Relaxed point defects in Sr6PbO8 (Fm-3m)

Each is one defect in a periodic cell, named by the atoms that it adds and removes. Nearby atoms may have rearranged, and its site needn't be the most stable one. Unless it was free, the lattice is the bulk crystal's, which may come from another functional.

O in place of one Pb atom (O33Pb3Sr24, charge +3, atomic moments summing to 0.8 μB), loosely relaxed in r2SCAN:
60
Lattice="0 10.2071 0 -10.2071 0 0 0 0 10.2071" pbc="T T T"
Sr -7.584 2.506 0.001
Sr -2.658 2.654 0.013
O -5.109 2.864 0.023
O -7.328 5.071 0.003
Pb -5.116 5.116 0.004
O -2.864 5.108 0.024
O -5.072 7.326 0.003
Sr -2.522 7.585 0.005
O -1.811 0.125 0.121
O -0.13 1.811 0.123
O -0.381 0.38 0.374
O -0.128 0.125 1.797
O -5.113 5.113 2.23
Sr -7.582 0 2.503
O -7.719 2.543 2.545
Sr -7.658 5.117 2.537
Sr -0.007 7.582 2.511
Sr -5.125 7.661 2.532
O -2.548 7.717 2.547
Sr -5.142 2.583 2.579
O -2.565 2.56 2.553
Sr -2.587 5.137 2.583
O -7.695 7.686 2.556
Sr -2.657 0.024 2.653
Sr -0.026 2.655 2.653
O -5.107 0.023 2.863
O -0.025 5.107 2.861
O -7.326 0.009 5.062
Pb -5.117 0.006 5.112
O -2.865 0.023 5.103
O -5.115 2.236 5.111
Sr -7.666 2.538 5.122
Sr -2.582 2.581 5.13
O -0.025 2.864 5.104
O -8.003 5.092 5.09
O -2.236 5.114 5.11
Pb -0.008 5.115 5.111
O -0.011 7.325 5.063
Sr -7.673 7.672 5.117
Sr -2.54 7.662 5.124
O -5.095 8 5.087
O -5.072 0.008 7.316
O -0.01 5.069 7.319
O -10.18 10.174 7.544
Sr -2.512 0.003 7.58
Sr 0 2.504 7.578
Sr -10.183 7.648 7.631
Sr -7.65 10.19 7.641
Sr -5.121 2.537 7.664
O -2.545 2.548 7.707
O -7.688 2.553 7.688
Sr -7.669 5.109 7.663
Sr -2.547 5.12 7.659
O -7.643 7.647 7.653
Sr -5.105 7.668 7.664
O -2.547 7.688 7.693
O -5.098 5.091 8.002
O -10.178 7.557 10.17
Sr -7.639 7.649 10.193
O -7.557 10.175 10.173

Sr in place of one O atom (O31Pb4Sr25, charge +2), loosely relaxed in r2SCAN:
60
Lattice="0 10.2071 0 -10.2071 0 0 0 0 10.2071" pbc="T T T"
O -5.176 2.485 0.008
O -5.171 7.602 0.005
Sr -4.886 10.2 0.012
O -2.399 10.202 0.003
O -5.171 5.105 2.158
O -0.042 0.002 2.406
O -7.715 2.54 2.53
Sr -0.07 2.554 2.538
O -7.712 7.678 2.528
Sr -0.067 7.657 2.543
Sr -2.466 0.003 2.621
Sr -5.161 2.589 2.552
O -2.624 2.56 2.557
Sr -7.743 5.107 2.595
Sr -2.573 5.103 2.57
Sr -5.158 7.616 2.581
O -2.621 7.651 2.554
O -5.172 10.2 2.61
Sr -7.816 0.007 2.726
O -0.048 5.106 2.885
Pb -5.135 0.003 5.004
O -7.329 -0.001 5.091
O -2.979 0 5.097
O -5.169 2.159 5.099
Sr -7.734 2.602 5.1
Sr -2.579 2.578 5.101
O -0.046 2.888 5.096
O -7.965 5.105 5.097
O -2.338 5.106 5.097
Pb -0.066 5.103 5.101
O -0.047 7.322 5.096
Sr -7.742 7.608 5.1
Sr -2.574 7.633 5.101
O -5.17 8.048 5.096
O -0.047 5.107 7.312
Sr -7.775 0.004 7.468
Sr -2.5 0 7.577
Sr -5.162 2.552 7.648
O -2.621 2.561 7.642
Sr -7.733 5.105 7.6
Sr -2.581 5.102 7.624
O -2.621 7.645 7.644
Sr -5.159 7.655 7.618
Sr -0.068 7.664 7.649
O -7.719 2.541 7.663
Sr -0.069 2.548 7.655
O -7.714 7.673 7.666
O -0.045 0 7.806
O -5.181 10.197 7.75
O -5.169 5.104 8.043
Pb -10.147 0.008 10.194
O -0.044 2.404 10.203
Sr -2.496 2.628 10.202
Sr -7.777 2.732 10.199
O -7.331 5.108 10.203
O -2.979 5.106 10.203
Pb -5.136 5.179 10.201
Sr -7.81 7.475 10.199
Sr -2.471 7.582 10.201
O -0.042 7.797 10.2

Sr in place of one O atom (O31Pb4Sr25, charge +4), loosely relaxed in r2SCAN:
60
Lattice="0 10.2071 0 -10.2071 0 0 0 0 10.2071" pbc="T T T"
Pb -0.322 0.001 0.005
Sr -2.548 2.672 0.001
Sr -7.756 2.755 0.006
Pb -5.131 5.096 0.003
Sr -7.757 7.449 0.002
Sr -2.551 7.543 0.001
O -5.161 5.103 2.144
O -0.017 10.205 2.139
O -7.705 2.533 2.525
O -2.583 2.543 2.544
O -7.705 7.689 2.52
O -2.586 7.655 2.544
O -5.199 10.206 2.454
Sr -5.142 2.564 2.575
Sr -0.043 2.565 2.575
Sr -7.706 5.113 2.612
Sr -2.584 5.096 2.588
Sr -5.148 7.639 2.575
Sr -0.041 7.636 2.577
Sr -2.578 10.204 2.662
Sr -7.742 0.008 2.755
O -0.034 5.1 2.867
O -2.96 0.003 5.106
O -5.161 2.149 5.101
Sr -7.71 2.606 5.102
Sr -2.578 2.59 5.097
O -0.032 2.864 5.104
O -7.988 5.096 5.104
O -2.298 5.106 5.102
Pb -0.053 5.105 5.104
O -0.034 7.345 5.105
Sr -7.712 7.588 5.095
Sr -2.576 7.622 5.1
O -5.162 8.072 5.101
O -7.352 10.202 5.108
Pb -5.133 0.01 5.187
O -0.034 5.104 7.345
Sr -7.777 0.006 7.449
Sr -2.525 10.2 7.537
O -5.181 0 7.589
Sr -5.144 2.603 7.617
Sr -0.044 2.582 7.632
Sr -7.716 5.108 7.593
Sr -2.574 5.095 7.616
Sr -5.142 7.607 7.622
Sr -0.042 7.627 7.632
O -7.702 2.523 7.688
O -2.588 2.536 7.658
O -7.7 7.694 7.683
O -2.586 7.655 7.661
O -0.013 0.001 8.07
O -5.162 5.105 8.059
O -2.523 0.002 10.195
O -0.012 2.138 10.203
O -5.182 2.564 10.189
O -7.354 5.103 10.202
O -2.954 5.108 10.202
O -5.183 7.643 10.19
O -0.013 8.071 10.205
Sr -4.913 10.204 10.189

Sr in place of one O atom (O31Pb4Sr25, charge +3, atomic moments summing to 0.6 μB), loosely relaxed in r2SCAN:
60
Lattice="0 10.2071 0 -10.2071 0 0 0 0 10.2071" pbc="T T T"
Pb -0.112 0.001 0.002
Sr -2.529 2.648 0.001
Sr -7.779 2.729 0
Pb -5.14 5.1 0
Sr -7.778 7.485 0.002
Sr -2.529 7.553 0.004
O -5.166 5.105 2.153
O -0.048 0.001 2.261
O -5.189 0.001 2.464
O -7.708 2.531 2.53
O -7.707 7.667 2.534
Sr -2.55 0.004 2.645
Sr -5.147 2.562 2.573
O -2.598 2.557 2.553
Sr -0.052 2.56 2.563
Sr -7.717 5.099 2.604
Sr -2.586 5.107 2.58
Sr -5.145 7.647 2.568
Sr -0.05 7.647 2.563
O -2.595 7.658 2.554
Sr -7.763 10.202 2.723
O -0.039 5.103 2.877
O -7.347 0.001 5.106
O -5.166 2.155 5.102
Sr -7.723 2.606 5.097
Sr -2.579 2.58 5.101
O -0.039 2.872 5.104
O -7.977 5.104 5.105
O -2.309 5.103 5.102
Pb -0.053 5.104 5.104
O -0.039 7.336 5.103
Sr -7.722 7.603 5.1
Sr -2.58 7.624 5.102
O -5.166 8.054 5.098
O -2.969 10.206 5.103
Pb -5.137 0.001 5.188
O -0.038 5.104 7.335
Sr -7.797 10.204 7.481
O -5.177 0.001 7.589
Sr -2.51 0.002 7.556
Sr -5.146 2.598 7.626
Sr -0.053 2.569 7.643
Sr -7.726 5.102 7.602
Sr -2.574 5.105 7.622
Sr -5.148 7.611 7.624
Sr -0.053 7.639 7.642
O -7.706 2.528 7.673
O -2.599 2.553 7.654
O -7.706 7.675 7.674
O -2.601 7.657 7.656
O -0.044 -0.001 7.94
O -5.165 5.104 8.046
Sr -4.885 0 10.193
O -0.045 2.265 10.204
O -5.178 2.571 10.193
O -7.352 5.108 10.202
O -2.967 5.101 10.201
O -5.178 7.641 10.189
O -0.045 7.943 10.203
O -2.426 10.204 10.196

Sr in place of one Pb atom (O32Pb3Sr25, charge -2), relaxed in r2SCAN:
60
Lattice="0 10.2071 0 -10.2071 0 0 0 0 10.2071" pbc="T T T"
O -5.103 5.102 2.257
Sr -7.676 0.001 2.529
Sr -2.529 0.004 2.527
O 0.001 -0.001 2.48
Sr -5.109 2.537 2.538
Sr -0.005 2.53 2.53
Sr -7.666 5.106 2.539
Sr -2.539 5.107 2.536
Sr -5.111 7.666 2.535
Sr -0.006 7.676 2.527
O -7.649 2.565 2.558
O -2.568 2.567 2.559
O -7.65 7.645 2.56
O -2.57 7.647 2.562
O 0.001 5.103 2.887
O -5.102 10.205 2.886
O -7.319 0 5.101
Pb -5.105 0 5.098
O -5.104 2.263 5.101
Sr -7.668 2.539 5.097
Sr -2.538 2.535 5.098
O 0 2.889 5.103
O -7.944 5.103 5.103
O -2.264 5.101 5.099
Pb -0.001 5.104 5.1
O -10.204 7.318 5.099
Sr -7.665 7.668 5.1
Sr -2.535 7.665 5.102
O -5.101 7.943 5.1
O -2.89 10.204 5.1
O 0.001 5.101 7.312
O -5.104 10.205 7.311
O -7.649 2.562 7.638
O -2.569 2.569 7.639
O -7.651 7.642 7.641
O -2.571 7.649 7.642
Sr -2.53 0.005 7.673
Sr -5.11 2.537 7.666
Sr -0.005 2.529 7.675
Sr -7.667 5.102 7.667
Sr -2.538 5.111 7.664
Sr -5.111 7.666 7.663
Sr -0.008 7.674 7.673
O -10.206 10.205 7.718
Sr -7.675 10.205 7.675
O -5.103 5.101 7.94
O -7.724 -0.001 10.205
Sr -0.001 -0.001 10.203
Sr -7.676 2.53 10.201
Sr -2.531 2.527 10.202
O 0 2.483 10.205
O -5.104 2.888 10.205
O -7.32 5.102 10.205
Pb -5.106 5.102 10.202
O -2.891 5.101 10.203
O -5.102 7.317 10.202
O -10.205 7.723 10.204
Sr -7.675 7.675 10.204
Sr -2.529 7.673 10.205
O -2.484 10.204 10.203

Sr in place of one Pb atom (O32Pb3Sr25, charge -1, atomic moments summing to 0.8 μB), loosely relaxed in r2SCAN:
60
Lattice="0 10.2071 0 -10.2071 0 0 0 0 10.2071" pbc="T T T"
O -0.012 7.743 0.004
O -2.46 10.203 0.002
O -5.108 5.106 2.246
Sr -5.099 2.549 2.542
Sr -7.666 5.096 2.544
Sr -2.551 5.096 2.544
Sr -5.097 7.663 2.543
O -0.009 10.205 2.457
Sr -10.204 2.552 2.552
O -7.646 2.552 2.557
O -2.554 2.552 2.555
O -7.643 7.642 2.557
O -2.556 7.64 2.557
Sr -10.203 7.665 2.552
Sr -7.664 10.2 2.551
Sr -2.55 10.198 2.551
O -5.108 0.002 2.88
O -0.004 5.106 2.882
O -7.328 0.001 5.099
Pb -5.106 0 5.098
O -2.885 0.002 5.102
O -5.106 2.253 5.098
Sr -7.664 2.549 5.102
Sr -2.549 2.549 5.1
O -0.003 2.884 5.1
O -7.955 5.105 5.101
O -2.254 5.106 5.1
Pb 0 5.105 5.1
O -0.004 7.326 5.102
Sr -7.667 7.662 5.101
Sr -2.551 7.663 5.1
O -5.109 7.953 5.101
O -5.107 0 7.317
O -0.004 5.105 7.319
O -7.642 2.558 7.644
O -2.555 2.555 7.646
O -7.643 7.644 7.647
O -2.551 7.645 7.644
O -10.205 0.006 7.739
Sr -10.201 2.548 7.651
Sr -5.099 2.546 7.656
Sr -7.667 5.1 7.657
Sr -2.551 5.1 7.658
Sr -10.2 7.659 7.651
Sr -5.096 7.661 7.657
Sr -7.665 10.205 7.651
Sr -2.552 10.203 7.65
O -5.108 5.104 7.949
O -7.746 0.008 10.199
O -10.204 2.459 10.198
Sr -7.659 2.555 10.203
Sr -2.557 2.556 10.204
O -5.106 2.883 10.203
O -7.33 5.107 10.203
Pb -5.109 5.103 10.201
O -2.887 5.104 10.204
O -5.111 7.324 10.203
Sr -7.661 7.656 10.205
Sr -2.559 7.657 10.205
Sr -10.205 10.204 10.202

Pb in place of one O atom (O31Pb5Sr24, charge +2), loosely relaxed in r2SCAN:
60
Lattice="0 10.2071 0 -10.2071 0 0 0 0 10.2071" pbc="T T T"
Sr -2.547 7.668 0
O -0.055 0.005 2.248
O -5.156 5.089 2.168
Sr -2.543 0.001 2.531
O -7.699 2.527 2.524
Sr -0.062 2.545 2.536
O -7.69 7.673 2.528
Sr -0.059 7.674 2.533
Sr -5.136 2.584 2.566
O -2.603 2.551 2.555
Sr -7.717 5.098 2.598
Sr -2.562 5.101 2.553
Sr -5.129 7.649 2.557
O -2.602 7.653 2.555
Sr -7.743 10.206 2.732
O -5.162 0.008 2.786
O -0.029 5.109 2.874
Pb -5.109 0.005 5.022
O -7.329 0.003 5.112
O -2.944 0.003 5.122
O -5.154 2.178 5.11
Sr -7.718 2.604 5.096
Sr -2.554 2.56 5.104
O -0.026 2.876 5.102
O -7.962 5.107 5.102
O -2.304 5.106 5.098
Pb -0.054 5.107 5.1
O -0.03 7.337 5.098
Sr -7.718 7.61 5.102
Sr -2.564 7.65 5.107
O -5.157 8.04 5.121
O -0.029 5.103 7.326
Sr -7.748 0.008 7.466
Sr -5.133 2.601 7.6
O -2.597 2.566 7.649
Sr -7.72 5.109 7.605
Sr -2.558 5.112 7.643
Sr -5.129 7.636 7.626
O -5.175 0.02 7.716
Sr -2.54 0.013 7.653
O -7.703 2.541 7.665
Sr -0.062 2.538 7.666
O -7.694 7.68 7.673
O -2.598 7.66 7.656
Sr -0.057 7.667 7.663
O -5.156 5.093 8.027
O -0.057 10.204 7.961
Pb -5.233 0.128 10.082
Pb -9.675 0.001 10.203
O -3.11 0.002 10.203
O -0.052 2.249 10.205
O -5.172 2.514 10.183
Sr -2.535 2.551 10.203
Sr -7.745 2.744 10.197
O -7.333 5.098 10.204
O -2.943 5.082 10.201
Pb -5.11 5.176 10.201
O -5.167 7.421 10.2
Sr -7.745 7.478 10.202
O -0.059 7.956 10.202

Pb in place of one O atom (O31Pb5Sr24, charge +4), loosely relaxed in r2SCAN:
60
Lattice="0 10.2071 0 -10.2071 0 0 0 0 10.2071" pbc="T T T"
O -5.157 5.124 2.148
O -0.032 10.203 2.115
O -7.691 2.518 2.512
O -2.587 2.544 2.538
O -7.692 7.691 2.514
O -2.582 7.669 2.538
Sr -2.562 0 2.641
Sr -5.136 2.574 2.573
Sr -0.043 2.574 2.576
Sr -7.704 5.109 2.602
Sr -2.579 5.11 2.581
Sr -5.133 7.616 2.572
Sr -0.041 7.621 2.568
Sr -7.757 0 2.724
O -5.161 10.204 2.76
O -0.029 5.096 2.857
Pb -5.121 10.2 4.984
O -7.346 -0.001 5.112
O -2.944 -0.001 5.104
O -5.155 2.146 5.122
Sr -7.704 2.605 5.103
Sr -2.572 2.584 5.101
O -0.027 2.858 5.096
O -7.986 5.101 5.098
O -2.286 5.099 5.095
Pb -0.047 5.104 5.1
O -0.022 7.345 5.096
Sr -7.698 7.599 5.099
Sr -2.57 7.617 5.1
O -5.152 8.053 5.123
O -0.019 5.099 7.339
Sr -7.729 10.205 7.476
Sr -2.571 10.2 7.537
Sr -5.139 2.571 7.613
Sr -0.046 2.573 7.618
Sr -7.696 5.108 7.595
Sr -2.565 5.105 7.613
Sr -5.128 7.622 7.62
Sr -0.038 7.626 7.625
O -7.697 2.521 7.688
O -2.586 2.545 7.661
O -7.695 7.687 7.679
O -2.572 7.658 7.657
O -5.143 10.203 7.825
O -5.148 5.124 8.054
O -0.02 10.205 8.072
Pb -5.048 10.118 10.105
O -0.031 2.119 10.2
Sr -2.558 2.647 10.2
Sr -7.755 2.723 10.202
O -5.158 2.761 10.201
Pb -5.123 4.979 10.205
O -7.347 5.111 10.202
O -2.947 5.111 10.2
Sr -7.73 7.479 10.197
Sr -2.57 7.544 10.197
O -5.144 7.845 10.201
O -0.021 8.078 10.2
O -2.662 10.202 10.196
Pb -0.347 10.199 10.197

Pb in place of one O atom (O31Pb5Sr24, charge +6), loosely relaxed in r2SCAN:
60
Lattice="0 10.2071 0 -10.2071 0 0 0 0 10.2071" pbc="T T T"
Pb -4.821 0.005 0.026
O -2.602 0.001 0.01
O -5.144 2.189 0.023
O -7.266 5.102 0
Pb -5.109 5.088 0
O -5.147 8.035 0.024
O -10.193 -0.001 2.113
O -5.132 5.102 2.101
O -5.128 0.001 2.254
O -7.664 2.516 2.509
O -2.576 2.539 2.535
O -7.664 7.691 2.509
O -2.577 7.671 2.535
Sr -5.116 2.592 2.584
Sr -0.019 2.588 2.587
Sr -7.7 5.103 2.62
Sr -2.531 5.104 2.6
Sr -5.118 7.611 2.583
Sr -0.019 7.617 2.585
Sr -7.757 0 2.708
Sr -2.46 0.002 2.662
O -0.004 5.103 2.865
Pb -5.108 0.002 5.007
O -7.266 -0.001 5.09
O -2.985 0.001 5.097
O -5.132 2.102 5.1
Sr -7.7 2.618 5.099
Sr -2.534 2.603 5.102
O -0.005 2.859 5.101
O -7.957 5.102 5.103
O -2.266 5.104 5.099
Pb -0.02 5.102 5.109
O -0.006 7.345 5.1
Sr -7.7 7.587 5.098
Sr -2.536 7.605 5.102
O -5.133 8.107 5.099
O -0.006 5.104 7.346
Sr -7.745 0.001 7.486
Sr -2.509 -0.001 7.549
Sr -5.109 2.562 7.631
Sr -0.013 2.587 7.617
Sr -7.701 5.103 7.586
Sr -2.537 5.102 7.6
Sr -5.11 7.647 7.633
Sr -0.014 7.621 7.617
O -7.655 2.516 7.687
O -2.572 2.536 7.668
O -7.656 7.692 7.687
O -2.574 7.668 7.669
O -5.158 0.003 8.077
O -0.004 0 8.078
O -5.133 5.103 8.105
Pb -0.271 0.001 10.2
O -10.203 2.121 10.204
Sr -7.753 2.712 10.201
Sr -2.483 2.658 10.204
O -2.987 5.103 10.204
Sr -7.752 7.493 10.201
Sr -2.485 7.548 10.205
O -10.204 8.086 10.203

Pb in place of one O atom (O31Pb5Sr24, charge -2), relaxed in r2SCAN:
60
Lattice="0 10.2071 0 -10.2071 0 0 0 0 10.2071" pbc="T T T"
O -5.094 5.126 2.201
O -0.071 10.163 2.206
Pb -7.669 2.464 2.451
O -2.573 2.508 2.487
O -7.632 7.613 2.485
Sr -5.079 7.639 2.546
O -2.572 7.648 2.531
Sr -2.569 10.153 2.54
Sr -4.849 2.594 2.612
Sr -0.284 2.588 2.611
Sr -2.569 5.149 2.56
O -0.101 5.151 2.621
Sr -7.719 5.325 2.587
Sr -0.078 7.616 2.551
Sr -7.793 9.88 2.708
O -5.068 10.133 2.879
O -5.065 2.214 5.136
O -0.052 2.613 5.125
O -7.683 5.14 5.14
O -2.533 5.084 5.084
Pb -0.013 5.092 5.089
Sr -2.533 7.634 5.105
O -10.191 7.655 5.078
O -5.097 7.954 5.106
Pb -5.105 10.19 5.1
O -2.873 10.197 5.104
Sr -2.538 2.556 5.152
Sr -7.664 7.6 5.163
O -7.316 10.142 5.156
Sr -7.618 2.64 5.31
O -5.098 10.199 7.375
O -7.673 2.502 7.6
O -2.565 2.538 7.639
Sr -5.051 2.552 7.632
Sr -0.041 2.558 7.613
Sr -2.53 5.106 7.63
Sr -7.693 5.155 7.638
O -7.651 7.647 7.646
Sr -5.093 7.635 7.636
O -2.56 7.647 7.647
Sr -0.017 7.632 7.628
Sr -7.684 10.158 7.621
Sr -2.535 10.182 7.64
O -10.206 5.094 7.656
O -5.107 5.093 7.962
O -0.014 10.187 7.962
Sr -7.649 2.587 9.883
O -0.054 2.2 10.138
O -5.07 2.856 10.141
O -7.32 5.142 10.139
Pb 0 0.003 10.199
Sr -2.542 2.554 10.153
Pb -5.118 5.102 10.195
O -2.888 5.101 10.197
O -5.093 7.382 10.189
Sr -2.541 7.637 10.181
Sr -7.659 7.659 10.161
O -0.009 7.975 10.195
O -7.979 10.159 10.15
O -2.291 10.191 10.19

Pb in place of one O atom (O31Pb5Sr24, charge -4), loosely relaxed in r2SCAN:
60
Lattice="0 10.2071 0 -10.2071 0 0 0 0 10.2071" pbc="T T T"
O -5.053 5.176 2.2
O -0.074 10.144 2.194
Pb -7.561 2.428 2.443
O -2.516 2.509 2.495
O -7.636 7.61 2.497
O -2.547 7.643 2.523
Sr -0.223 2.617 2.576
O -0.044 5.143 2.556
Sr -2.524 5.169 2.561
Sr -7.69 5.305 2.6
Sr -0.065 7.615 2.557
Sr -5.077 7.692 2.571
O -5.05 10.148 2.648
Sr -2.579 10.177 2.579
Sr -4.785 2.732 2.771
Sr -7.842 9.89 2.783
Pb -5.134 0.035 5.062
O -0.004 2.625 5.108
Pb -10.204 5.098 5.098
O -7.701 5.127 5.131
O -2.472 5.091 5.064
O -10.19 7.593 5.067
O -5.098 7.737 5.089
Sr -2.553 7.666 5.1
O -2.623 10.204 5.1
O -4.986 2.531 5.228
Sr -2.501 2.523 5.161
Sr -7.63 7.614 5.168
O -7.619 10.106 5.204
Sr -7.624 2.609 5.32
O -7.641 2.509 7.617
Sr -0.041 2.525 7.58
O -10.184 5.083 7.628
Sr -2.547 5.096 7.606
Sr -7.648 5.166 7.602
Sr -10.203 7.659 7.606
Sr -5.075 7.68 7.61
Sr -7.625 10.176 7.648
Sr -2.573 10.178 7.614
Sr -5.056 2.513 7.661
O -2.535 2.538 7.662
O -7.64 7.64 7.663
O -2.535 7.634 7.651
O -5.086 10.195 7.697
O -5.099 5.112 7.983
O -0.019 10.191 7.976
Sr -7.794 2.72 9.885
O -0.097 2.242 10.119
O -7.34 5.187 10.145
Pb -10.203 0.014 10.196
Sr -2.591 2.527 10.166
O -5.1 2.916 10.186
Pb -5.104 5.114 10.199
O -2.851 5.104 10.194
O -5.088 7.352 10.187
Sr -7.639 7.699 10.172
Sr -2.552 7.657 10.181
O -0.006 7.957 10.188
O -8.012 10.181 10.164
O -2.243 10.188 10.187

Pb in place of one O atom (O31Pb5Sr24, charge +3, atomic moments summing to 0.7 μB), loosely relaxed in r2SCAN:
60
Lattice="0 10.2071 0 -10.2071 0 0 0 0 10.2071" pbc="T T T"
O -5.164 5.13 2.161
O -0.048 10.205 2.253
O -7.7 2.523 2.514
O -2.605 2.552 2.547
O -7.696 7.689 2.52
Sr -5.14 2.56 2.558
Sr -0.061 2.567 2.567
Sr -7.72 5.109 2.6
Sr -2.578 5.106 2.576
Sr -5.13 7.637 2.555
Sr -0.055 7.632 2.564
O -2.593 7.653 2.553
Sr -2.553 10.203 2.596
Sr -7.76 0.001 2.736
O -5.167 -0.001 2.775
O -0.034 5.099 2.865
Pb -5.126 10.203 4.988
O -2.953 0.001 5.105
O -5.162 2.163 5.126
Sr -7.719 2.598 5.102
Sr -2.575 2.579 5.1
O -0.033 2.869 5.099
O -7.968 5.098 5.1
O -2.3 5.103 5.098
Pb -0.046 5.102 5.093
O -0.032 7.333 5.098
Sr -7.718 7.601 5.104
Sr -2.573 7.627 5.103
O -5.161 8.039 5.117
O -7.343 10.204 5.12
O -0.032 5.102 7.322
Sr -7.739 10.202 7.473
Sr -5.133 2.561 7.63
O -2.595 2.554 7.649
Sr -0.056 2.569 7.63
Sr -7.717 5.104 7.601
Sr -2.573 5.104 7.622
Sr -5.122 7.625 7.613
O -2.581 7.646 7.647
Sr -0.048 7.636 7.632
Sr -2.542 10.2 7.57
O -7.699 2.521 7.684
O -7.694 7.681 7.681
O -5.141 10.193 7.818
O -0.033 0 7.936
O -5.161 5.125 8.035
Pb -5.008 10.11 10.106
O -0.05 2.258 10.202
Sr -2.553 2.604 10.199
Sr -7.76 2.737 10.201
O -5.165 2.776 10.202
Pb -5.124 4.985 10.201
O -7.343 5.123 10.203
O -2.952 5.113 10.203
Sr -7.739 7.48 10.203
Sr -2.54 7.579 10.201
O -5.144 7.824 10.186
O -0.032 7.941 10.202
O -2.634 10.194 10.184
Pb -0.124 10.2 10.197

Pb in place of one O atom (O31Pb5Sr24, charge +5, atomic moments summing to 0.8 μB), relaxed in r2SCAN:
60
Lattice="0 10.2071 0 -10.2071 0 0 0 0 10.2071" pbc="T T T"
O -2.652 0.009 0.002
O -5.153 2.615 0.002
Sr -2.56 7.546 0.002
O -5.166 8.003 0.025
O -5.157 5.11 2.121
O -0.02 10.202 2.105
O -7.69 2.507 2.504
O -2.587 2.536 2.536
O -7.694 7.683 2.513
O -2.592 7.659 2.542
O -5.15 0.007 2.613
Sr -5.133 2.594 2.589
Sr -0.043 2.585 2.582
Sr -7.718 5.099 2.601
Sr -2.563 5.099 2.588
Sr -5.138 7.605 2.565
Sr -0.047 7.612 2.571
Sr -2.516 10.2 2.646
Sr -7.775 10.198 2.713
O -0.03 5.098 2.854
Pb -5.132 0.001 4.9
O -2.985 0 5.097
O -5.158 2.125 5.106
Sr -7.722 2.605 5.096
Sr -2.564 2.59 5.099
O -0.033 2.855 5.095
O -7.981 5.099 5.095
O -2.292 5.101 5.097
Pb -0.045 5.103 5.1
O -0.03 7.345 5.093
Sr -7.712 7.594 5.102
Sr -2.569 7.613 5.105
O -5.156 8.086 5.114
O -7.32 10.205 5.092
O -0.032 5.097 7.338
Sr -7.741 0.001 7.469
Sr -2.566 0.009 7.54
Sr -5.128 2.566 7.599
Sr -0.04 2.573 7.607
Sr -7.714 5.107 7.589
Sr -2.573 5.111 7.609
Sr -5.135 7.637 7.635
Sr -0.043 7.62 7.616
O -7.688 2.518 7.682
O -2.585 2.548 7.659
O -7.687 7.692 7.689
O -2.594 7.674 7.669
O -5.168 0.028 7.997
O -5.158 5.115 8.08
O -0.029 10.201 8.069
O -0.024 2.111 10.197
Sr -7.779 2.715 10.196
Sr -2.519 2.652 10.199
Pb -5.134 4.905 10.203
O -7.321 5.095 10.2
O -2.987 5.104 10.203
Sr -7.738 7.473 10.204
O -0.025 8.076 10.196
Pb -4.934 10.203 10.197
Pb -0.327 10.196 10.191

Pb in place of one O atom (O31Pb5Sr24, charge -1, atomic moments summing to 1.8 μB), loosely relaxed in r2SCAN:
60
Lattice="0 10.2071 0 -10.2071 0 0 0 0 10.2071" pbc="T T T"
O -2.577 5.079 0.008
O -5.13 7.632 0.007
O -0.022 10.184 2.246
Sr -4.84 2.581 2.502
Sr -0.324 2.578 2.51
O -5.088 5.12 2.498
Sr -2.582 5.152 2.523
Sr -7.63 5.361 2.502
Sr -5.053 7.622 2.523
Sr -0.062 7.632 2.534
Sr -7.628 9.883 2.509
Sr -2.573 10.146 2.532
Pb -7.703 2.511 2.568
O -2.577 2.52 2.562
O -7.685 7.628 2.562
O -2.555 7.654 2.551
O -0.024 5.107 2.876
O -5.098 10.182 2.875
O -5.099 2.215 5.108
Sr -2.576 2.557 5.143
O -0.025 2.829 5.11
Pb -10.205 5.085 5.091
O -7.989 5.105 5.107
O -2.225 5.093 5.09
O -0.01 7.361 5.094
Sr -7.657 7.627 5.144
Sr -2.575 7.634 5.111
O -5.118 7.979 5.09
O -7.376 10.18 5.11
Pb -5.119 10.205 5.09
O -2.845 10.201 5.094
Sr -7.629 2.579 5.403
O -0.006 5.09 7.312
O -5.12 10.204 7.313
O -2.553 2.534 7.636
O -5.13 5.08 7.649
O -7.666 7.654 7.636
O -2.55 7.654 7.639
O -7.685 2.519 7.656
Sr -5.054 2.565 7.668
Sr -0.059 2.555 7.662
Sr -2.586 5.112 7.672
Sr -7.647 5.152 7.665
Sr -5.09 7.622 7.671
Sr -0.02 7.633 7.662
Sr -7.658 10.146 7.664
Sr -2.576 10.181 7.661
O -0.011 10.2 7.921
Sr -7.627 2.583 9.92
Sr -2.58 2.564 10.138
Sr -7.647 7.627 10.135
O -0.023 2.213 10.186
O -5.085 2.58 10.17
O -7.624 5.123 10.17
Pb -5.11 5.094 10.194
Sr -2.585 7.622 10.181
O -0.006 7.979 10.204
O -7.993 10.185 10.188
O -2.23 10.203 10.201
Pb -0.004 10.203 10.196
